Relaxed surfaces of Au (P63/mmc)

Miller indices refer to the conventional cell with roughly a = 2.9 Å, c = 9.6 Å. A slab's termination, or an adsorbate's site, needn't be the most stable one. Unless it was free, the lattice is the bulk crystal's, which may come from another functional.

A (10-10) slab (Au24), relaxed in r2SCAN+rVV10 with the first 8 atoms held:
24
Lattice="2.8784 0 0 0 9.6116 0 0 0 28.3456" pbc="T T F"
Au 0 7.209 12.095
Au 1.439 0 12.926
Au 1.439 4.806 12.926
Au 0 2.403 13.757
Au 1.439 7.209 14.588
Au 0 0 15.419
Au 0 4.806 15.419
Au 1.439 2.403 16.25
Au 0 7.209 7.3
Au 1.439 0.01 7.878
Au 1.439 4.796 7.878
Au 0 2.403 8.519
Au 1.439 7.209 9.712
Au 0 0.054 10.41
Au 0 4.751 10.41
Au 1.439 2.403 11.212
Au 0 7.209 17.133
Au 1.439 4.86 17.935
Au 1.439 9.557 17.935
Au 0 2.403 18.633
Au 1.439 7.209 19.827
Au 0 4.815 20.467
Au 0 9.602 20.467
Au 1.439 2.403 21.046

A (10-13) slab (Au56), relaxed in r2SCAN+rVV10:
56
Lattice="2.8784 0 0 0 24.3562 0 0 0 27.9918" pbc="T T F"
Au 0 0.225 7.334
Au 0 3.088 7.465
Au 1.439 15.258 7.511
Au 1.439 5.446 8.101
Au 0 17.603 8.078
Au 1.439 19.888 8.847
Au 0 7.757 8.872
Au 1.439 22.714 8.871
Au 0 10.566 9.031
Au 0 13.367 8.996
Au 1.439 1.484 9.403
Au 0 3.893 10.2
Au 1.439 15.93 10.17
Au 0 18.345 10.901
Au 0 21.31 10.911
Au 1.439 6.247 10.957
Au 1.439 9.104 11.019
Au 1.439 12.063 11.088
Au 0 24.181 11.192
Au 0 14.376 12.035
Au 1.439 2.282 12.108
Au 0 4.716 12.944
Au 1.439 16.778 12.883
Au 1.439 19.757 12.928
Au 0 7.628 13.059
Au 0 10.556 13.094
Au 1.439 22.656 13.112
Au 0 0.732 13.996
Au 1.439 12.91 13.996
Au 1.439 3.163 14.88
Au 0 15.264 14.898
Au 0 18.191 14.933
Au 0 21.104 15.048
Au 1.439 6.062 15.063
Au 1.439 9.041 15.109
Au 1.439 23.537 15.884
Au 0 11.443 15.957
Au 0 1.638 16.8
Au 1.439 13.757 16.903
Au 1.439 16.715 16.973
Au 1.439 19.572 17.035
Au 0 4.509 17.081
Au 0 7.474 17.091
Au 1.439 9.89 17.821
Au 0 21.927 17.792
Au 1.439 24.336 18.589
Au 0 12.452 18.995
Au 0 15.254 18.961
Au 1.439 3.106 19.12
Au 1.439 5.931 19.145
Au 0 18.062 19.12
Au 0 8.216 19.914
Au 1.439 20.373 19.891
Au 1.439 10.562 20.481
Au 0 22.731 20.527
Au 0 1.238 20.658

A (10-11) slab (Au48), relaxed in r2SCAN+rVV10:
48
Lattice="2.8784 0 0 0 19.8591 0 0 0 28.6975" pbc="T T F"
Au 0 0.14 7.557
Au 1.439 2.454 8.216
Au 1.439 14.745 8.248
Au 0 17.17 8.24
Au 0 4.859 8.289
Au 1.439 7.271 8.407
Au 0 12.323 8.43
Au 0 9.548 9.145
Au 1.439 19.148 9.785
Au 0 1.559 10.746
Au 1.439 4.021 10.726
Au 1.439 11.456 10.748
Au 1.439 16.443 10.72
Au 0 6.512 10.77
Au 0 13.991 10.774
Au 1.439 8.754 11.718
Au 0 18.553 12.144
Au 0 3.4 13.141
Au 1.439 5.89 13.123
Au 1.439 13.311 13.146
Au 0 15.806 13.134
Au 1.439 0.922 13.186
Au 0 10.833 13.15
Au 0 8.12 14.165
Au 1.439 17.914 14.532
Au 0 5.253 15.512
Au 1.439 15.201 15.547
Au 0 0.285 15.574
Au 1.439 2.775 15.556
Au 1.439 10.228 15.564
Au 0 12.723 15.551
Au 1.439 7.481 16.553
Au 0 17.28 16.979
Au 1.439 12.043 17.923
Au 0 14.578 17.95
Au 1.439 19.522 17.928
Au 0 2.154 17.971
Au 1.439 4.615 17.951
Au 0 9.591 17.978
Au 0 6.886 18.912
Au 1.439 16.486 19.552
Au 1.439 13.711 20.268
Au 0 18.763 20.29
Au 1.439 1.316 20.409
Au 0 11.289 20.449
Au 0 3.721 20.482
Au 1.439 8.864 20.458
Au 1.439 6.035 21.141

A (0001) slab (Au8), relaxed in r2SCAN+rVV10 with the first 4 atoms held:
8
Lattice="2.8784 0 0 -1.4392 2.4927 0 0 0 31.0402" pbc="T T F"
Au 0 0 11.916
Au 1.439 0.831 14.319
Au 0 0 16.722
Au 0 1.662 19.124
Au 0 0 7.102
Au 0 1.662 9.528
Au 0 0 21.514
Au 1.439 0.831 23.928

A (10-11) slab (Au24), relaxed in r2SCAN+rVV10 with the first 8 atoms held:
24
Lattice="2.8784 0 0 1.4392 9.9296 0 0 0 27.6921" pbc="T T F"
Au 1.439 8.678 11.936
Au 1.439 5.935 12.941
Au 2.878 3.4 13.142
Au 1.439 0.866 13.343
Au 2.878 8.052 14.349
Au 2.878 5.309 15.354
Au 1.439 2.775 15.555
Au 2.878 0.24 15.756
Au 2.878 0.153 7.344
Au 1.439 7.26 8.107
Au 2.878 4.811 8.229
Au 1.439 2.381 8.312
Au 2.878 9.303 9.593
Au 2.878 6.538 10.552
Au 1.439 4.014 10.707
Au 2.878 1.524 10.878
Au 1.439 7.376 16.794
Au 1.439 4.723 17.8
Au 2.878 2.103 17.93
Au 2.878 9.474 18.086
Au 2.878 6.666 19.437
Au 2.878 3.886 20.135
Au 1.439 1.432 20.415
Au 1.439 8.9 20.446

A (10-12) slab (Au28), relaxed in r2SCAN+rVV10:
28
Lattice="2.8784 0 0 0 10.8276 0 0 0 28.2343" pbc="T T F"
Au 1.439 1.836 7.221
Au 0 4.329 7.44
Au 1.439 9.751 7.499
Au 1.439 6.805 7.774
Au 0 0.609 9.362
Au 0 8.502 9.63
Au 1.439 3.162 9.744
Au 0 5.653 10.055
Au 1.439 10.246 11.534
Au 0 1.952 11.913
Au 1.439 7.398 11.888
Au 1.439 4.507 12.277
Au 0 9.129 13.763
Au 1.439 0.823 14.117
Au 0 6.237 14.117
Au 0 3.344 14.471
Au 1.439 7.966 15.958
Au 1.439 5.075 16.346
Au 0 10.521 16.322
Au 1.439 2.227 16.7
Au 0 6.82 18.18
Au 1.439 9.311 18.49
Au 0 3.971 18.604
Au 0 1.036 18.872
Au 1.439 5.668 20.46
Au 1.439 2.722 20.736
Au 0 8.144 20.795
Au 1.439 10.637 21.014

A (31-40) slab (Au60), relaxed in r2SCAN+rVV10:
60
Lattice="9.6116 0 0 0 10.3781 0 0 0 24.8209" pbc="T T F"
Au 7.209 9.943 7.496
Au 4.814 8.501 7.728
Au 9.604 8.501 7.728
Au 7.209 2.303 8.093
Au 2.403 7.096 8.07
Au 4.811 0.86 8.225
Au 9.607 0.86 8.225
Au 2.403 9.823 8.38
Au 7.209 4.987 8.711
Au 0.002 3.548 8.882
Au 4.803 3.548 8.882
Au 2.403 2.091 9.104
Au 7.209 7.748 9.162
Au 0.016 6.295 9.457
Au 4.789 6.295 9.457
Au 2.403 4.81 9.755
Au 7.209 0.334 10.184
Au 4.83 9.139 10.422
Au 9.587 9.139 10.422
Au 2.403 7.59 10.763
Au 7.209 3.111 10.88
Au 0.023 1.569 11.055
Au 4.783 1.569 11.055
Au 2.403 0.008 11.268
Au 7.209 5.967 11.368
Au 0.017 4.419 11.658
Au 4.789 4.419 11.658
Au 2.403 2.862 11.905
Au 7.209 8.74 12.092
Au 0 7.185 12.41
Au 4.806 7.185 12.41
Au 2.403 5.63 12.729
Au 7.209 1.129 12.916
Au 4.822 9.951 13.163
Au 9.595 9.951 13.163
Au 2.403 8.403 13.453
Au 7.209 3.984 13.553
Au 4.829 2.422 13.766
Au 9.589 2.422 13.766
Au 2.403 0.88 13.941
Au 7.209 6.78 14.058
Au 0.024 5.231 14.399
Au 4.781 5.231 14.399
Au 2.403 3.658 14.637
Au 7.209 9.56 15.066
Au 4.822 8.075 15.364
Au 9.595 8.075 15.364
Au 7.209 1.9 15.717
Au 2.403 6.622 15.659
Au 4.808 0.443 15.939
Au 9.609 0.443 15.939
Au 2.403 9.383 16.11
Au 7.209 4.546 16.441
Au 0.005 3.131 16.596
Au 4.801 3.131 16.596
Au 2.403 1.689 16.728
Au 7.209 7.274 16.751
Au 0.008 5.868 17.093
Au 4.798 5.868 17.093
Au 2.403 4.426 17.325

A (20-23) slab (Au72), relaxed in r2SCAN+rVV10:
72
Lattice="2.8784 0 0 0 41.253 0 0 0 24.6742" pbc="T T F"
Au 1.439 12.966 7.538
Au 0 33.979 7.541
Au 0 15.385 7.601
Au 1.439 36.376 7.821
Au 0 31.196 7.881
Au 0 0.257 8.001
Au 1.439 10.21 8.002
Au 1.439 17.762 7.981
Au 1.439 2.662 8.14
Au 0 5.035 8.335
Au 0 38.738 8.286
Au 1.439 7.43 8.512
Au 0 22.526 9.084
Au 1.439 24.933 9.212
Au 0 19.745 9.379
Au 0 27.305 9.484
Au 0 11.991 9.819
Au 1.439 29.712 9.807
Au 1.439 32.772 9.753
Au 1.439 14.479 10.049
Au 0 35.236 10.161
Au 1.439 40.403 10.239
Au 0 9.171 10.28
Au 0 16.927 10.302
Au 0 1.62 10.548
Au 1.439 37.634 10.6
Au 1.439 4.035 10.782
Au 0 6.434 10.965
Au 1.439 21.373 11.306
Au 0 23.881 11.606
Au 0 31.552 11.845
Au 1.439 26.328 11.855
Au 1.439 18.678 11.995
Au 1.439 10.953 12.078
Au 0 28.77 12.14
Au 0 13.436 12.337
Au 1.439 34.063 12.337
Au 0 39.355 12.534
Au 1.439 15.92 12.597
Au 1.439 8.195 12.679
Au 1.439 0.545 12.819
Au 0 36.574 12.829
Au 0 2.991 13.068
Au 1.439 5.5 13.368
Au 0 20.439 13.709
Au 1.439 22.838 13.892
Au 0 25.253 14.126
Au 1.439 30.492 14.074
Au 0 9.946 14.372
Au 0 17.702 14.394
Au 1.439 27.723 14.436
Au 0 32.89 14.513
Au 1.439 12.394 14.625
Au 0 14.882 14.855
Au 1.439 35.354 14.921
Au 1.439 38.414 14.867
Au 0 40.821 15.19
Au 0 7.128 15.295
Au 1.439 1.94 15.463
Au 0 4.347 15.591
Au 1.439 19.443 16.162
Au 0 21.838 16.339
Au 0 29.388 16.388
Au 1.439 24.211 16.534
Au 1.439 9.111 16.693
Au 1.439 16.663 16.672
Au 0 26.616 16.673
Au 0 36.93 16.793
Au 1.439 31.75 16.853
Au 0 11.488 17.073
Au 1.439 13.906 17.137
Au 0 34.147 17.133

A (20-23) slab (Au112), relaxed in r2SCAN+rVV10:
112
Lattice="2.8784 0 0 0 41.253 0 0 0 30.482" pbc="T T F"
Au 1.439 13.274 7.34
Au 0 15.699 7.42
Au 0 0.627 7.487
Au 1.439 2.994 7.615
Au 1.439 10.503 7.788
Au 1.439 18.078 7.819
Au 0 5.339 7.934
Au 1.439 7.724 8.212
Au 0 33.239 8.432
Au 1.439 35.654 8.545
Au 0 22.879 8.92
Au 0 30.481 8.884
Au 0 38.013 8.898
Au 1.439 25.297 9.051
Au 0 20.075 9.193
Au 0 27.703 9.318
Au 1.439 40.377 9.384
Au 0 12.243 9.608
Au 1.439 14.738 9.852
Au 0 9.4 10.048
Au 0 1.626 10.096
Au 0 17.191 10.113
Au 1.439 4.108 10.297
Au 0 6.582 10.567
Au 1.439 32.262 10.707
Au 0 34.752 10.969
Au 1.439 21.714 11.118
Au 1.439 29.438 11.149
Au 1.439 37.167 11.29
Au 0 24.222 11.46
Au 1.439 18.99 11.749
Au 1.439 26.67 11.694
Au 0 39.545 11.748
Au 1.439 11.184 11.87
Au 0 13.66 12.132
Au 1.439 0.644 12.345
Au 1.439 8.39 12.353
Au 1.439 16.156 12.378
Au 0 3.117 12.609
Au 1.439 5.591 12.867
Au 0 31.256 12.979
Au 1.439 33.731 13.246
Au 0 20.777 13.48
Au 0 28.485 13.482
Au 0 36.196 13.578
Au 1.439 23.226 13.732
Au 0 25.7 14.011
Au 0 17.973 14.094
Au 1.439 38.589 14.085
Au 0 10.199 14.17
Au 1.439 12.667 14.438
Au 0 40.966 14.636
Au 0 7.408 14.672
Au 0 15.137 14.666
Au 1.439 2.163 14.928
Au 0 4.625 15.182
Au 1.439 30.302 15.3
Au 0 32.764 15.554
Au 1.439 19.789 15.816
Au 1.439 27.519 15.81
Au 1.439 35.214 15.846
Au 0 22.26 16.044
Au 1.439 24.728 16.312
Au 1.439 16.954 16.388
Au 0 37.59 16.397
Au 1.439 9.227 16.471
Au 0 11.701 16.75
Au 1.439 39.984 16.904
Au 1.439 6.442 17
Au 1.439 14.15 17.002
Au 0 1.196 17.236
Au 1.439 3.671 17.503
Au 0 29.336 17.615
Au 1.439 31.809 17.873
Au 0 18.77 18.104
Au 0 26.537 18.129
Au 0 34.283 18.137
Au 1.439 21.267 18.35
Au 0 23.742 18.612
Au 0 15.937 18.733
Au 1.439 36.635 18.734
Au 0 8.257 18.788
Au 1.439 10.705 19.022
Au 0 39.012 19.192
Au 0 5.489 19.333
Au 0 13.213 19.364
Au 1.439 0.175 19.513
Au 0 2.665 19.775
Au 1.439 28.345 19.915
Au 0 30.818 20.185
Au 1.439 17.735 20.369
Au 1.439 25.527 20.434
Au 1.439 33.301 20.386
Au 0 20.189 20.63
Au 1.439 22.683 20.874
Au 0 35.803 21.098
Au 1.439 7.224 21.164
Au 1.439 14.852 21.289
Au 0 9.629 21.431
Au 1.439 4.445 21.598
Au 1.439 12.047 21.562
Au 1.439 38.167 21.584
Au 0 40.526 21.937
Au 1.439 1.688 22.05
Au 0 27.202 22.27
Au 1.439 29.588 22.548
Au 0 16.849 22.663
Au 0 24.424 22.694
Au 0 31.933 22.867
Au 1.439 34.3 22.995
Au 1.439 19.228 23.062
Au 0 21.653 23.142

A (30-32) slab (Au52), relaxed in r2SCAN+rVV10 with the first 18 atoms held:
52
Lattice="2.8784 0 0 0 29.2625 0 0 0 24.864" pbc="T T F"
Au 0 8.622 10.794
Au 1.439 23.253 10.794
Au 1.439 15.867 11.204
Au 0 20.744 11.204
Au 0 13.357 11.613
Au 1.439 27.988 11.613
Au 0 5.971 12.023
Au 1.439 10.848 12.023
Au 1.439 3.461 12.432
Au 0 18.093 12.432
Au 0 0.952 12.841
Au 1.439 25.338 12.841
Au 1.439 8.197 13.251
Au 0 22.828 13.251
Au 0 15.442 13.66
Au 1.439 20.319 13.66
Au 1.439 12.932 14.07
Au 0 27.564 14.07
Au 0 6.856 7.288
Au 1.439 4.379 7.471
Au 0 19.058 7.738
Au 0 1.954 7.955
Au 1.439 26.219 8.056
Au 1.439 9.119 8.312
Au 0 23.784 8.3
Au 1.439 21.352 8.612
Au 0 16.27 8.725
Au 0 28.505 8.903
Au 1.439 13.798 9.111
Au 0 11.325 9.447
Au 1.439 6.384 9.655
Au 0 3.877 10.016
Au 1.439 18.495 10.034
Au 1.439 1.29 10.362
Au 0 25.805 10.456
Au 0 10.38 14.408
Au 1.439 5.633 14.502
Au 0 3.045 14.848
Au 1.439 17.691 14.83
Au 1.439 0.539 15.209
Au 0 24.86 15.417
Au 1.439 22.387 15.753
Au 0 7.68 15.961
Au 0 19.916 16.139
Au 1.439 14.834 16.252
Au 0 12.402 16.564
Au 1.439 27.066 16.551
Au 1.439 9.966 16.808
Au 0 4.969 16.909
Au 0 17.127 17.126
Au 1.439 2.544 17.393
Au 0 0.067 17.576

A (30-32) slab (Au52), relaxed in r2SCAN+rVV10 with the first 20 atoms held:
52
Lattice="2.8784 0 0 0 29.2625 0 0 0 25.2734" pbc="T T F"
Au 0 1.802 10.794
Au 1.439 26.187 10.794
Au 1.439 9.046 11.204
Au 0 23.678 11.204
Au 0 16.291 11.613
Au 1.439 21.168 11.613
Au 1.439 13.782 12.023
Au 0 28.413 12.023
Au 1.439 6.395 12.432
Au 0 11.273 12.432
Au 0 3.886 12.841
Au 1.439 18.517 12.841
Au 1.439 1.377 13.251
Au 0 25.762 13.251
Au 0 8.622 13.66
Au 1.439 23.253 13.66
Au 1.439 15.867 14.07
Au 0 20.744 14.07
Au 0 13.357 14.479
Au 1.439 27.988 14.479
Au 0 0.171 7.327
Au 1.439 7.369 7.713
Au 0 4.902 7.87
Au 1.439 19.503 8.133
Au 1.439 2.465 8.15
Au 0 26.658 8.309
Au 0 9.607 8.727
Au 1.439 24.217 8.678
Au 0 21.785 9.037
Au 1.439 16.714 9.13
Au 0 14.251 9.51
Au 1.439 28.839 9.624
Au 1.439 11.79 9.867
Au 0 6.81 10.075
Au 1.439 4.275 10.374
Au 0 18.925 10.43
Au 1.439 10.819 14.821
Au 0 6.078 14.91
Au 1.439 3.482 15.255
Au 0 18.027 15.479
Au 0 0.972 15.617
Au 1.439 25.296 15.843
Au 0 22.824 16.16
Au 1.439 8.16 16.359
Au 1.439 20.326 16.438
Au 0 15.349 16.501
Au 1.439 12.917 16.997
Au 0 27.514 16.963
Au 0 10.467 17.221
Au 1.439 5.429 17.301
Au 0 2.994 17.788
Au 1.439 0.516 17.988

A (10-13) slab (Au28), relaxed in r2SCAN+rVV10 with the first 9 atoms held:
28
Lattice="2.8784 0 0 1.4392 12.1781 0 0 0 27.8278" pbc="T T F"
Au 1.439 2.262 12.028
Au 2.878 4.669 12.848
Au 2.878 7.586 13.012
Au 2.878 10.503 13.176
Au 2.878 0.732 13.996
Au 1.439 3.138 14.816
Au 1.439 6.055 14.98
Au 1.439 8.972 15.144
Au 2.878 11.379 15.963
Au 2.873 0.153 7.295
Au 2.877 3.017 7.409
Au 1.436 5.392 8.032
Au 2.875 7.697 8.824
Au 2.877 10.508 8.902
Au 1.435 1.416 9.359
Au 2.877 3.865 10.114
Au 1.439 6.238 10.898
Au 1.439 9.12 10.959
Au 1.436 11.977 11.205
Au 2.88 1.567 16.824
Au 2.879 4.519 16.954
Au 2.878 7.406 17.1
Au 1.44 9.826 17.832
Au 1.44 0.205 18.911
Au 1.44 3.012 18.916
Au 1.446 5.826 19.119
Au 2.884 8.143 19.899
Au 1.443 10.515 20.469

A (20-21) slab (Au36), relaxed in r2SCAN+rVV10 with the first 15 atoms held:
36
Lattice="2.8784 0 0 1.4392 19.3841 0 0 0 25.2412" pbc="T T F"
Au 2.878 1.956 10.715
Au 1.439 9.211 10.818
Au 2.878 16.467 10.921
Au 1.439 13.977 11.436
Au 2.878 11.487 11.951
Au 1.439 18.743 12.054
Au 1.439 6.615 12.157
Au 2.878 4.125 12.672
Au 1.439 1.635 13.187
Au 2.878 8.891 13.29
Au 1.439 16.146 13.393
Au 2.878 13.657 13.908
Au 1.439 11.167 14.423
Au 2.878 18.422 14.526
Au 2.878 6.294 14.629
Au 2.878 0.139 7.318
Au 1.439 7.362 7.4
Au 2.878 4.901 7.664
Au 1.439 2.472 8.056
Au 2.878 9.645 8.321
Au 1.439 16.777 8.431
Au 2.878 14.331 8.907
Au 1.439 11.884 9.358
Au 2.878 19.051 9.639
Au 2.878 6.92 9.786
Au 1.439 4.404 10.187
Au 1.439 3.777 15.118
Au 2.878 1.309 15.575
Au 1.439 8.504 15.949
Au 2.878 15.776 16.004
Au 1.439 13.323 16.432
Au 2.878 10.848 16.806
Au 1.439 18.038 17.027
Au 1.439 5.839 17.065
Au 2.878 3.429 17.676
Au 1.439 0.96 17.966
